Relaxed structures from a DFT study of Cl on Zr's site in free-standing monolayer ZrNCl (β)

They can include metastable forms and reference structures, such as a clean host or a free molecule. Learned potentials proposed many of the starting structures, and made any amorphous part.

A slab (Cl55N54Zr53, charge -1), relaxed in r2SCAN+rVV10:
162
Lattice="16.2167 9.3627 0 -16.2167 9.3627 0 0 0 22" pbc="T T F"
Cl 0 2.19 7.732
Cl -14.296 8.282 7.724
Cl 14.296 8.282 7.724
Cl -3.588 2.104 7.823
Cl 3.588 2.105 7.822
Cl -8.978 5.198 7.821
Cl -5.39 5.189 7.841
Cl -1.802 5.205 7.834
Cl 1.801 5.205 7.833
Cl 5.39 5.189 7.84
Cl 8.978 5.198 7.821
Cl -7.239 8.319 7.83
Cl -3.629 8.316 7.812
Cl 0 8.339 7.796
Cl 3.629 8.316 7.812
Cl 7.239 8.319 7.83
Cl -10.831 8.358 7.848
Cl 10.831 8.358 7.848
Cl -9.062 11.439 7.845
Cl -5.456 11.428 7.811
Cl -1.827 11.44 7.788
Cl 1.826 11.441 7.788
Cl 5.456 11.428 7.811
Cl 9.062 11.439 7.845
Cl -3.667 14.541 7.786
Cl 0 14.544 7.792
Cl 3.666 14.54 7.786
Zr -1.693 1.006 9.526
Zr 1.693 1.006 9.526
Zr -7.177 4.152 9.646
Zr 0 4.185 9.638
Zr 7.176 4.152 9.645
Zr -12.617 7.294 9.613
Zr -9.017 7.282 9.64
Zr -5.412 7.276 9.638
Zr -1.809 7.309 9.619
Zr 1.809 7.309 9.619
Zr 5.412 7.277 9.637
Zr 9.016 7.282 9.64
Zr 12.616 7.294 9.613
Zr -7.251 10.398 9.64
Zr -3.633 10.408 9.613
Zr 0 10.424 9.602
Zr 3.633 10.408 9.613
Zr 7.251 10.398 9.64
Zr -5.433 13.522 9.615
Zr -1.828 13.519 9.596
Zr 1.828 13.519 9.597
Zr 5.432 13.522 9.615
Zr 0 16.592 9.611
Zr -3.564 4.149 9.665
Zr 3.564 4.149 9.664
Zr -10.887 10.401 9.678
Zr 10.887 10.401 9.679
N 0 18.648 9.76
N 0 12.492 10.041
N -1.884 15.578 10.02
N 1.883 15.578 10.02
N -5.364 3.111 10.115
N -1.765 3.096 10.128
N 1.765 3.096 10.127
N 5.364 3.111 10.114
N -10.801 6.235 10.07
N -7.208 6.233 10.092
N -3.6 6.242 10.089
N 3.6 6.242 10.088
N 7.207 6.233 10.091
N 10.8 6.235 10.07
N 0 6.291 10.068
N -12.747 9.418 10.137
N -9.063 9.369 10.102
N -5.438 9.359 10.078
N -1.816 9.392 10.055
N 1.815 9.392 10.055
N 5.438 9.359 10.078
N 9.062 9.369 10.103
N 12.747 9.418 10.138
N -7.243 12.477 10.082
N -3.638 12.479 10.055
N 3.638 12.479 10.055
N 7.243 12.477 10.082
N -0.001 16.363 11.685
N -1.435 1.034 11.83
N 1.437 1.035 11.829
N -7.171 4.149 11.81
N 7.17 4.149 11.81
N -3.563 4.17 11.829
N 3.563 4.171 11.828
N 0 4.271 11.795
N -12.58 7.298 11.772
N -9.005 7.278 11.803
N -5.411 7.284 11.802
N -1.812 7.329 11.78
N 1.812 7.329 11.78
N 5.41 7.284 11.802
N 9.005 7.278 11.803
N 12.58 7.298 11.772
N -10.894 10.373 11.831
N -7.243 10.397 11.803
N -3.63 10.405 11.778
N 0 10.415 11.766
N 3.63 10.405 11.778
N 7.243 10.397 11.804
N 10.894 10.372 11.831
N -5.437 13.516 11.78
N -1.822 13.49 11.761
N 1.822 13.49 11.761
N 5.436 13.516 11.78
Zr 0 6.33 12.243
Zr -5.428 9.368 12.245
Zr -1.813 9.401 12.226
Zr 1.812 9.401 12.226
Zr 5.428 9.368 12.245
Zr -7.232 12.479 12.248
Zr -3.621 12.487 12.229
Zr 0 12.501 12.209
Zr 3.621 12.488 12.229
Zr 7.232 12.479 12.248
Zr -5.404 15.599 12.241
Zr -1.775 15.586 12.226
Zr 1.775 15.587 12.226
Zr 5.404 15.599 12.241
Zr -5.359 3.105 12.271
Zr 5.359 3.105 12.271
Zr -1.724 3.188 12.31
Zr 1.724 3.188 12.309
Zr -7.204 6.235 12.257
Zr 7.204 6.235 12.257
Zr -3.599 6.264 12.253
Zr 3.598 6.265 12.253
Zr -12.737 9.306 12.272
Zr 12.737 9.306 12.272
Zr -9.056 9.355 12.26
Zr 9.056 9.355 12.26
Cl 0 0.335 12.45
Cl -3.498 2.056 14.036
Cl 3.499 2.056 14.036
Cl 0 8.373 14.046
Cl -1.815 11.439 14.036
Cl 1.814 11.439 14.036
Cl -3.642 14.52 14.035
Cl 3.642 14.52 14.035
Cl -5.388 5.201 14.07
Cl 5.388 5.201 14.069
Cl -1.828 5.329 14.059
Cl 1.828 5.329 14.058
Cl -10.816 8.308 14.058
Cl -7.217 8.319 14.063
Cl 7.216 8.319 14.063
Cl 10.816 8.307 14.058
Cl -3.616 8.351 14.051
Cl 3.616 8.351 14.051
Cl -9.052 11.434 14.067
Cl -5.431 11.438 14.051
Cl 5.43 11.438 14.051
Cl 9.051 11.434 14.067
Cl 0 14.488 14.062
Cl -7.224 14.553 14.058
Cl 7.224 14.553 14.058
Cl -1.939 17.534 14.08
Cl 1.938 17.534 14.079
Cl 0 2.631 14.276

A slab (Cl55N54Zr53, charge -1), relaxed in r2SCAN+rVV10:
162
Lattice="16.2167 9.3627 0 -16.2167 9.3627 0 0 0 22" pbc="T T F"
Cl 0.05 2.165 7.372
Cl -5.413 5.165 7.529
Cl -1.822 5.257 7.473
Cl 1.827 5.255 7.498
Cl -10.768 8.292 7.532
Cl -7.183 8.328 7.535
Cl 14.311 8.274 7.535
Cl -3.609 8.369 7.526
Cl -0.005 8.391 7.52
Cl 3.611 8.352 7.542
Cl 12.53 11.415 7.503
Cl 7.231 14.529 7.54
Cl 1.83 17.631 7.539
Cl 5.428 5.21 7.551
Cl 9.064 5.258 7.604
Cl 7.25 8.325 7.583
Cl -12.586 11.427 7.557
Cl 5.409 11.44 7.562
Cl 9.025 11.403 7.593
Cl -8.981 11.461 7.555
Cl -5.39 11.498 7.573
Cl -1.812 11.518 7.576
Cl 1.784 11.49 7.57
Cl -0.043 14.605 7.606
Cl 3.587 14.552 7.573
Cl 10.956 8.4 7.742
Cl -3.601 14.642 7.656
Zr -1.667 1.075 9.076
Zr -3.59 4.16 9.293
Zr 0.014 4.201 9.276
Zr -8.986 7.275 9.343
Zr -5.395 7.289 9.336
Zr -1.803 7.313 9.312
Zr 1.799 7.304 9.334
Zr 3.587 4.152 9.351
Zr 7.193 4.156 9.382
Zr 5.392 7.277 9.368
Zr 9.008 7.285 9.438
Zr -14.393 10.393 9.414
Zr -10.812 10.38 9.363
Zr -7.203 10.417 9.365
Zr -3.605 10.436 9.367
Zr -0.004 10.44 9.366
Zr 3.595 10.418 9.368
Zr 7.205 10.394 9.387
Zr 5.416 13.513 9.37
Zr 9.012 13.507 9.365
Zr -5.399 13.56 9.419
Zr -1.806 13.57 9.416
Zr 1.792 13.565 9.413
Zr 3.624 16.621 9.369
Zr 0.018 16.758 9.36
Zr 10.825 10.419 9.494
N -0.033 0.061 9.648
Zr 12.647 7.357 9.572
N -1.765 3.131 9.662
N -0.008 6.29 9.748
N 1.769 3.152 9.75
N -10.759 6.215 9.8
N -7.18 6.223 9.791
N -3.597 6.241 9.756
N 3.589 6.244 9.792
N 7.195 6.238 9.834
N -12.565 9.292 9.788
N -8.99 9.357 9.801
N -5.397 9.376 9.803
N -1.805 9.398 9.797
N 1.789 9.385 9.805
N 5.395 9.36 9.819
N -10.819 12.476 9.809
N -7.202 12.502 9.834
N 3.6 12.493 9.83
N 7.221 12.47 9.825
N 10.816 12.457 9.839
N 10.844 6.286 9.922
N 9.013 9.364 9.875
N -3.602 12.518 9.856
N -0.013 12.521 9.853
N 1.773 15.632 9.873
N -1.814 15.673 9.928
N 12.829 9.556 10.069
N 13.602 10.369 11.072
N -3.582 4.165 11.446
N -0.079 4.18 11.422
N 7.183 4.146 11.543
N -7.19 4.151 11.532
N 3.576 4.157 11.509
N -8.964 7.276 11.507
N -5.385 7.286 11.497
N -1.812 7.304 11.477
N 1.782 7.285 11.5
N 5.372 7.271 11.529
N -10.792 10.394 11.527
N -7.199 10.404 11.529
N -3.605 10.417 11.534
N -0.005 10.421 11.533
N 3.588 10.397 11.535
N -14.23 10.481 11.467
N 5.424 13.505 11.535
N 3.682 16.591 11.519
N 8.961 7.259 11.579
N 7.173 10.4 11.553
N -5.421 13.526 11.583
N -1.807 13.534 11.58
N 1.82 13.523 11.577
N 0.098 16.628 11.559
N 12.58 7.311 11.726
N 10.765 10.358 11.657
Zr -1.857 3.03 11.804
Zr 1.741 3.067 11.941
Zr -3.58 6.239 11.932
Zr -0.028 6.213 11.926
Zr -5.39 3.119 12
Zr 5.359 3.099 11.975
Zr -10.76 6.233 11.98
Zr -7.18 6.24 11.963
Zr 3.562 6.217 11.964
Zr 7.155 6.219 12.002
Zr 5.371 9.349 11.99
Zr 8.942 9.349 12.048
Zr -12.633 9.367 12.003
Zr -9.007 9.356 11.977
Zr -5.401 9.359 11.973
Zr -1.802 9.366 11.969
Zr 1.784 9.352 11.976
Zr -7.234 12.472 12.001
Zr -3.613 12.481 12.024
Zr 0.014 12.493 12.017
Zr 3.616 12.476 11.998
Zr 7.213 12.48 11.998
Zr 10.76 6.222 12.08
Zr -1.808 15.578 12.053
Zr 1.922 15.619 12.069
Zr 12.488 9.303 12.46
Cl -0.613 17.781 12.625
Cl -0.195 2.086 13.556
Cl -1.823 5.208 13.708
Cl 1.739 5.194 13.747
Cl 3.615 2.099 13.812
Cl -3.629 2.276 13.819
Cl -8.969 5.197 13.791
Cl -5.375 5.215 13.759
Cl 5.363 5.192 13.792
Cl -10.698 8.294 13.787
Cl -7.168 8.309 13.779
Cl -3.594 8.316 13.768
Cl -0.023 8.316 13.765
Cl 3.562 8.309 13.788
Cl 7.108 8.309 13.82
Cl -9.006 11.428 13.797
Cl -5.408 11.423 13.809
Cl -1.803 11.436 13.809
Cl 1.794 11.427 13.809
Cl 5.393 11.428 13.807
Cl 8.971 11.469 13.831
Cl -7.261 14.523 13.835
Cl 3.681 14.499 13.82
Cl -0.002 14.59 13.843
Cl -14.068 8.168 13.884
Cl 10.48 8.253 13.948
Cl -3.616 14.536 13.861
Cl 13.554 8.71 14.628

A slab (Cl55N54Zr53, charge -1), relaxed in HSE06:
162
Lattice="16.2183 9.3637 0 -16.2183 9.3637 0 0 0 22" pbc="T T F"
Cl -0.016 2.024 7.936
Cl -3.608 2.083 7.865
Cl 3.599 2.097 7.9
Cl -8.969 5.178 7.866
Cl -5.384 5.181 7.885
Cl -1.809 5.189 7.886
Cl 1.787 5.236 7.859
Cl 5.395 5.208 7.868
Cl 8.984 5.196 7.863
Cl -10.786 8.306 7.858
Cl -7.192 8.306 7.866
Cl -3.603 8.319 7.868
Cl -0.007 8.349 7.862
Cl 3.608 8.342 7.861
Cl 7.213 8.325 7.868
Cl 10.82 8.336 7.886
Cl 14.458 8.366 7.936
Cl -9.018 11.437 7.867
Cl -5.42 11.433 7.861
Cl 5.43 11.439 7.866
Cl 9.039 11.436 7.885
Cl -1.813 11.451 7.868
Cl 1.805 11.456 7.867
Cl -3.641 14.562 7.859
Cl -0.016 14.563 7.9
Cl 3.632 14.552 7.859
Cl -14.533 8.391 8.012
Zr -1.881 1.086 9.617
Zr -7.192 4.152 9.694
Zr -3.604 4.176 9.718
Zr -0.005 4.193 9.694
Zr 3.601 4.192 9.692
Zr 7.187 4.151 9.682
Zr -12.584 7.266 9.693
Zr -8.992 7.269 9.678
Zr -5.402 7.282 9.685
Zr -1.801 7.308 9.682
Zr 1.801 7.312 9.672
Zr 5.401 7.29 9.678
Zr 8.989 7.27 9.682
Zr 12.584 7.272 9.694
Zr -10.795 10.392 9.694
Zr -7.213 10.394 9.677
Zr -3.613 10.405 9.678
Zr -0.001 10.428 9.682
Zr 3.61 10.413 9.677
Zr 7.211 10.401 9.685
Zr 10.799 10.397 9.718
Zr -5.431 13.512 9.672
Zr -1.83 13.514 9.692
Zr 1.821 13.518 9.694
Zr 5.428 13.517 9.678
Zr 1.904 1.101 9.782
Zr -0.001 16.529 9.782
N 5.392 3.12 10.13
N 1.784 3.212 10.118
N -10.766 6.216 10.113
N -7.187 6.225 10.128
N 7.19 6.235 10.121
N 10.776 6.222 10.114
N -3.598 6.252 10.135
N 0 6.285 10.114
N 3.598 6.271 10.119
N -12.556 9.331 10.111
N -8.995 9.346 10.121
N -5.407 9.358 10.121
N -1.804 9.383 10.121
N 1.802 9.391 10.117
N 5.411 9.368 10.121
N 9.004 9.354 10.135
N -7.232 12.472 10.117
N -3.632 12.476 10.12
N -0.006 12.498 10.13
N 3.627 12.481 10.121
N 7.233 12.476 10.128
N -1.89 15.577 10.118
N 1.859 15.573 10.111
N -5.384 3.109 10.155
N -1.825 3.104 10.163
N 12.618 9.393 10.163
N -0.051 0.03 10.351
N 2.075 1.209 11.792
N -7.191 4.152 11.845
N -0.028 4.233 11.822
N 3.621 4.204 11.843
N 7.197 4.158 11.833
N -12.559 7.251 11.812
N -8.984 7.273 11.829
N -5.405 7.287 11.838
N -1.806 7.311 11.831
N 1.804 7.317 11.822
N 5.405 7.293 11.83
N 8.984 7.272 11.831
N 12.538 7.272 11.822
N -10.771 10.404 11.844
N -7.204 10.398 11.829
N -3.613 10.4 11.83
N -0.002 10.416 11.833
N 3.611 10.404 11.829
N 7.205 10.402 11.838
N -5.434 13.507 11.822
N -1.83 13.49 11.843
N 1.823 13.491 11.844
N 5.428 13.508 11.829
N -0.009 16.328 11.793
N -1.826 1.054 11.875
N -3.597 4.188 11.867
N 10.792 10.385 11.867
Cl -0.399 0.234 11.99
Zr -5.397 3.116 12.308
Zr 1.825 3.143 12.318
Zr 5.392 3.113 12.285
Zr -1.763 3.208 12.34
Zr -10.799 6.235 12.275
Zr -7.201 6.238 12.285
Zr 7.189 6.232 12.279
Zr -3.602 6.269 12.292
Zr 0.006 6.288 12.276
Zr 3.601 6.264 12.283
Zr 8.988 9.349 12.292
Zr 12.558 9.286 12.341
Zr -12.599 9.359 12.314
Zr -9.003 9.353 12.285
Zr -5.41 9.365 12.28
Zr -1.802 9.385 12.279
Zr 1.803 9.386 12.275
Zr 5.403 9.367 12.28
Zr -7.227 12.473 12.275
Zr -3.624 12.477 12.283
Zr 0.001 12.502 12.285
Zr 3.617 12.484 12.285
Zr 7.216 12.481 12.285
Zr -5.443 15.579 12.276
Zr -1.81 15.576 12.318
Zr 1.813 15.596 12.314
Cl -14.271 8.24 14.046
Cl -3.608 2.083 14.088
Cl 3.675 2.135 14.142
Cl -0.005 2.362 14.134
Cl -8.987 5.189 14.091
Cl -5.406 5.209 14.102
Cl 5.416 5.227 14.092
Cl 8.989 5.191 14.087
Cl -1.819 5.279 14.103
Cl 1.815 5.288 14.088
Cl 14.171 8.188 14.133
Cl -10.745 8.303 14.095
Cl -7.191 8.319 14.093
Cl -3.609 8.336 14.093
Cl -0.001 8.347 14.087
Cl 3.608 8.34 14.088
Cl 7.194 8.321 14.093
Cl 10.737 8.3 14.103
Cl -8.987 11.447 14.093
Cl -5.419 11.433 14.088
Cl -1.818 11.424 14.092
Cl 1.812 11.424 14.093
Cl 5.418 11.432 14.093
Cl 9.005 11.441 14.102
Cl -3.672 14.512 14.089
Cl -0.012 14.478 14.141
Cl 3.655 14.518 14.095

A slab (Cl55N54Zr53, charge -1), relaxed in HSE06:
162
Lattice="16.2183 9.3637 0 -16.2183 9.3637 0 0 0 22" pbc="T T F"
Cl 0 2.19 7.748
Cl -14.288 8.286 7.738
Cl 14.288 8.286 7.738
Cl -3.585 2.102 7.839
Cl 3.586 2.102 7.839
Cl -8.978 5.196 7.833
Cl -1.802 5.206 7.845
Cl 1.802 5.205 7.845
Cl 8.978 5.196 7.833
Cl -7.242 8.318 7.843
Cl -3.63 8.316 7.823
Cl 0 8.342 7.806
Cl 3.63 8.316 7.823
Cl 7.242 8.318 7.843
Cl -5.458 11.426 7.824
Cl -1.828 11.443 7.8
Cl 1.827 11.443 7.8
Cl 5.458 11.426 7.823
Cl -3.668 14.538 7.798
Cl 0 14.55 7.807
Cl 3.668 14.539 7.798
Cl -5.391 5.186 7.854
Cl 5.391 5.186 7.853
Cl -10.836 8.36 7.864
Cl 10.836 8.36 7.865
Cl -9.065 11.438 7.859
Cl 9.065 11.438 7.859
Zr -1.687 1.003 9.542
Zr 1.688 1.003 9.541
Zr 0 4.187 9.646
Zr -12.619 7.291 9.624
Zr -5.413 7.275 9.647
Zr -1.809 7.31 9.627
Zr 1.809 7.31 9.627
Zr 5.412 7.275 9.647
Zr 12.619 7.291 9.624
Zr -3.635 10.408 9.622
Zr 0 10.426 9.61
Zr 3.634 10.408 9.621
Zr 7.253 10.397 9.65
Zr -5.434 13.521 9.624
Zr -1.829 13.52 9.606
Zr 1.829 13.52 9.606
Zr 5.434 13.521 9.624
Zr 0 16.591 9.626
Zr -7.176 4.149 9.655
Zr -3.563 4.148 9.675
Zr 3.563 4.148 9.675
Zr 7.176 4.149 9.655
Zr -9.017 7.28 9.651
Zr 9.017 7.28 9.65
Zr -10.89 10.4 9.691
Zr -7.253 10.397 9.65
Zr 10.891 10.4 9.691
N 0 18.647 9.759
N 0 12.492 10.042
N -1.885 15.579 10.024
N 1.885 15.579 10.024
N -5.363 3.108 10.119
N -1.764 3.101 10.13
N 1.764 3.101 10.13
N 5.363 3.108 10.119
N -7.208 6.231 10.094
N -3.6 6.242 10.09
N 3.6 6.243 10.09
N 7.207 6.231 10.094
N 0 6.295 10.068
N -12.753 9.418 10.147
N -9.064 9.368 10.106
N -5.439 9.358 10.08
N -1.816 9.393 10.055
N 1.816 9.393 10.055
N 5.439 9.358 10.08
N 9.064 9.368 10.106
N 12.753 9.418 10.148
N -7.245 12.476 10.084
N -3.639 12.478 10.057
N 3.639 12.478 10.056
N 7.245 12.476 10.084
N -5.419 15.597 10.072
N 5.419 15.597 10.072
N 0 16.35 11.683
N -1.419 1.044 11.829
N 1.419 1.044 11.829
N -7.171 4.147 11.803
N 7.171 4.147 11.803
N -3.564 4.172 11.823
N 3.564 4.172 11.823
N 0 4.276 11.788
N -12.578 7.296 11.766
N -9.005 7.276 11.797
N -5.411 7.283 11.795
N -1.812 7.331 11.772
N 1.812 7.331 11.772
N 5.411 7.283 11.795
N 9.005 7.276 11.797
N 12.578 7.295 11.766
N -10.893 10.371 11.827
N -7.243 10.396 11.797
N -3.631 10.405 11.771
N 0 10.415 11.758
N 3.631 10.405 11.77
N 7.243 10.396 11.797
N 10.893 10.371 11.827
N -5.438 13.514 11.773
N -1.823 13.488 11.755
N 1.822 13.488 11.755
N 5.438 13.514 11.773
Zr -7.204 6.234 12.243
Zr 7.204 6.234 12.243
Zr -3.599 6.265 12.238
Zr 0 6.333 12.227
Zr 3.599 6.265 12.238
Zr -9.056 9.353 12.247
Zr -5.429 9.367 12.23
Zr -1.813 9.401 12.211
Zr 1.813 9.401 12.211
Zr 5.429 9.367 12.23
Zr 9.056 9.353 12.247
Zr -7.233 12.478 12.234
Zr -3.623 12.486 12.215
Zr 0 12.5 12.194
Zr 3.622 12.486 12.214
Zr 7.233 12.478 12.234
Zr -5.406 15.597 12.226
Zr -1.776 15.582 12.214
Zr 1.775 15.583 12.214
Zr 5.406 15.597 12.226
Zr -5.36 3.105 12.258
Zr 5.36 3.105 12.258
Zr -1.722 3.195 12.297
Zr 1.722 3.195 12.297
Zr -12.732 9.3 12.264
Zr 12.732 9.3 12.264
Cl 0 0.353 12.444
Cl -3.495 2.054 14.017
Cl 3.495 2.053 14.017
Cl -1.83 5.332 14.041
Cl 1.829 5.332 14.041
Cl -10.812 8.306 14.043
Cl -7.216 8.318 14.046
Cl 7.216 8.318 14.046
Cl 10.812 8.305 14.043
Cl -3.617 8.351 14.033
Cl 0 8.373 14.028
Cl 3.617 8.351 14.033
Cl -5.432 11.436 14.034
Cl -1.816 11.435 14.019
Cl 1.816 11.436 14.019
Cl 5.432 11.436 14.033
Cl -3.646 14.516 14.018
Cl 0 14.479 14.05
Cl 3.646 14.515 14.018
Cl -7.227 14.551 14.041
Cl 7.226 14.551 14.041
Cl -5.389 5.2 14.053
Cl 5.389 5.2 14.053
Cl -9.053 11.434 14.051
Cl 9.053 11.434 14.051
Cl -1.955 17.528 14.066
Cl 1.956 17.528 14.066
Cl 0 2.647 14.262

A slab (Cl55N54Zr53, charge -2, net moment 1 μB), relaxed in r2SCAN+rVV10:
162
Lattice="16.2167 9.3627 0 -16.2167 9.3627 0 0 0 22" pbc="T T F"
Cl -0.034 2.116 7.715
Cl 3.597 2.095 7.735
Cl -8.958 5.171 7.719
Cl -5.382 5.181 7.744
Cl -1.82 5.225 7.733
Cl 5.392 5.21 7.718
Cl 8.985 5.196 7.72
Cl 1.786 5.251 7.706
Cl -10.772 8.302 7.704
Cl -7.19 8.307 7.721
Cl -3.606 8.332 7.726
Cl 3.609 8.344 7.716
Cl 7.218 8.324 7.729
Cl 14.358 8.314 7.72
Cl -0.009 8.366 7.717
Cl -9.019 11.435 7.717
Cl -5.418 11.438 7.722
Cl 5.438 11.431 7.722
Cl 9.049 11.429 7.748
Cl 12.614 11.44 7.741
Cl -1.813 11.463 7.732
Cl 1.803 11.458 7.724
Cl 3.649 14.527 7.704
Cl -3.638 14.558 7.731
Cl 1.8 17.665 7.74
Cl 10.811 8.331 7.754
Cl -0.017 14.562 7.753
Zr -1.808 1.065 9.495
Zr 7.178 4.148 9.543
Zr -0.014 4.198 9.542
Zr 3.577 4.173 9.547
Zr -8.991 7.267 9.538
Zr -1.803 7.315 9.548
Zr 1.799 7.315 9.534
Zr 5.397 7.282 9.544
Zr -10.824 10.384 9.548
Zr -7.223 10.395 9.543
Zr 3.615 10.413 9.543
Zr -5.431 13.517 9.545
Zr 5.434 13.512 9.54
Zr 3.633 16.626 9.531
Zr 1.838 1.063 9.605
Zr -7.179 4.144 9.563
Zr -3.591 4.169 9.587
Zr -5.399 7.283 9.553
Zr 8.996 7.27 9.554
Zr 12.598 7.282 9.575
Zr -3.614 10.417 9.55
Zr -0.004 10.439 9.552
Zr 7.226 10.395 9.556
Zr 10.841 10.384 9.595
Zr -1.825 13.544 9.572
Zr 1.823 13.525 9.558
Zr 0.015 16.571 9.607
N -0.008 18.712 9.825
N -1.813 3.133 10.023
N 5.381 3.115 9.988
N 1.762 3.194 9.969
N -10.759 6.211 9.974
N -7.184 6.223 9.998
N 7.187 6.231 9.989
N 10.774 6.221 9.996
N -3.597 6.259 10.007
N -0.002 6.301 9.98
N 3.591 6.26 9.985
N -12.583 9.323 9.965
N -9.01 9.348 9.986
N -5.412 9.364 9.993
N -1.805 9.395 9.994
N 1.801 9.397 9.987
N 5.416 9.362 9.992
N 9.025 9.357 10.014
N -7.238 12.472 9.985
N -3.624 12.488 9.999
N -0.01 12.509 10.008
N 3.632 12.478 9.99
N 7.241 12.469 9.999
N 10.839 12.461 10.034
N -1.866 15.605 10.006
N 1.873 15.569 9.97
N 12.654 9.368 10.052
N 1.958 1.15 11.653
N -7.183 4.15 11.73
N 3.597 4.18 11.712
N 7.182 4.151 11.708
N -0.015 4.25 11.699
N -12.55 7.254 11.682
N -8.983 7.274 11.705
N -5.408 7.292 11.721
N -1.807 7.32 11.715
N 1.808 7.321 11.701
N 5.396 7.282 11.71
N 8.974 7.271 11.715
N 12.535 7.264 11.733
N -10.807 10.396 11.714
N -7.219 10.396 11.709
N -3.618 10.406 11.717
N -0.001 10.425 11.718
N 3.616 10.4 11.711
N 7.211 10.395 11.722
N -5.443 13.5 11.706
N -1.828 13.521 11.74
N 1.83 13.486 11.726
N 5.435 13.505 11.708
N 0.033 16.329 11.684
N -1.841 1.172 11.754
N -3.605 4.198 11.755
N 10.827 10.375 11.76
Cl 15.427 9.251 12.11
Zr -5.382 3.113 12.201
Zr 1.785 3.095 12.18
Zr 5.371 3.103 12.157
Zr -1.746 3.228 12.24
Zr -10.798 6.239 12.155
Zr -7.2 6.238 12.171
Zr 3.59 6.244 12.162
Zr 7.183 6.226 12.162
Zr -3.603 6.273 12.179
Zr 0.01 6.292 12.16
Zr 9.005 9.345 12.182
Zr 12.605 9.311 12.248
Zr -12.66 9.356 12.177
Zr -9.027 9.354 12.163
Zr -5.418 9.37 12.166
Zr -1.804 9.392 12.168
Zr 1.804 9.389 12.161
Zr 5.406 9.358 12.165
Zr -7.237 12.472 12.159
Zr -3.625 12.489 12.176
Zr 0.001 12.515 12.177
Zr 3.624 12.482 12.169
Zr 7.222 12.478 12.172
Zr -5.438 15.582 12.174
Zr -1.792 15.611 12.228
Zr 1.834 15.596 12.201
Cl -3.626 2.1 14.029
Cl 3.628 2.108 14.006
Cl -0.008 2.346 14.015
Cl -8.984 5.19 13.985
Cl -5.41 5.22 14.003
Cl 5.397 5.21 13.981
Cl 8.968 5.182 13.984
Cl -1.815 5.301 14.008
Cl 1.813 5.286 13.979
Cl -10.751 8.303 13.98
Cl -7.201 8.321 13.985
Cl -3.613 8.344 13.991
Cl 3.607 8.336 13.981
Cl 7.182 8.314 13.988
Cl 10.693 8.303 14.001
Cl 0.003 8.356 13.984
Cl -9.013 11.44 13.981
Cl -5.436 11.423 13.984
Cl -1.816 11.428 13.991
Cl 1.818 11.424 13.991
Cl 5.423 11.428 13.988
Cl 9.004 11.439 13.998
Cl -3.705 14.459 13.994
Cl 0.002 14.475 14.049
Cl 3.671 14.51 13.992
Cl 1.962 17.581 13.967
Cl -2.262 17.382 14.296
